Relaxed crystal structures

CuAlGeSe4 (I-4), relaxed in r2SCAN:
{"group": "I-4", "cell": {"a": 5.525, "c": 10.721}, "sites": [["Cu", "2a", 0, 0, 0], ["Al", "2c", 0, 0.5, 0.25], ["Ge", "2b", 0, 0, 0.5], ["Se", "8g", 0.2361, 0.2584, 0.6313]]}

AgAlSiSe4 (I-4), relaxed in r2SCAN:
{"group": "I-4", "cell": {"a": 5.985, "c": 9.975}, "sites": [["Ag", "2a", 0, 0, 0], ["Al", "2b", 0, 0, 0.5], ["Si", "2c", 0, 0.5, 0.25], ["Se", "8g", 0.2172, 0.2475, 0.3621]]}

Hg3Al2Se6 (R3), relaxed in r2SCAN:
{"group": "R3", "cell": {"a": 7.265, "c": 20.066}, "sites": [["Hg", "9b", 0.0075, 0.2992, 0], ["Al", "3a", 0, 0, 0.168], ["Al", "3a", 0, 0, 0.5029], ["Se", "3a", 0, 0, 0.2862], ["Se", "3a", 0, 0, 0.6226], ["Se", "3a", 0, 0, 0.9295], ["Se", "9b", 0.0311, 0.3333, 0.1314]]}

Hg3Al2Se6 (C2), relaxed in r2SCAN:
{"group": "C2", "cell": {"a": 13.374, "b": 5.777, "c": 8.251, "beta": 111.23}, "sites": [["Hg", "2b", 0, 0, 0.5], ["Hg", "4c", 0.3437, -0.078, 0.6965], ["Al", "4c", 0.171, 0.4391, 0.8414], ["Se", "4c", 0.0227, 0.1825, 0.7979], ["Se", "4c", 0.1649, 0.6639, 0.5921], ["Se", "4c", 0.8349, 0.715, 0.9414]]}

La3AlSe6 (Cmc21), relaxed in r2SCAN:
{"group": "Cmc2_1", "cell": {"a": 11.675, "b": 14.479, "c": 7.006}, "sites": [["La", "4a", 0, 0.1023, 0], ["La", "8b", 0.1841, 0.3994, 0.0811], ["Al", "4a", 0, 0.3021, 0.6272], ["Se", "4a", 0, 0.2834, 0.2881], ["Se", "4a", 0, 0.4573, 0.7576], ["Se", "8b", 0.1615, 0.0257, 0.291], ["Se", "8b", 0.1618, 0.2378, 0.7878]]}

AgAlGeSe4 (I-4), relaxed in r2SCAN:
{"group": "I-4", "cell": {"a": 5.852, "c": 10.4}, "sites": [["Ag", "2a", 0, 0, 0], ["Al", "2c", 0, 0.5, 0.25], ["Ge", "2b", 0, 0, 0.5], ["Se", "8g", 0.2262, 0.2332, 0.6378]]}
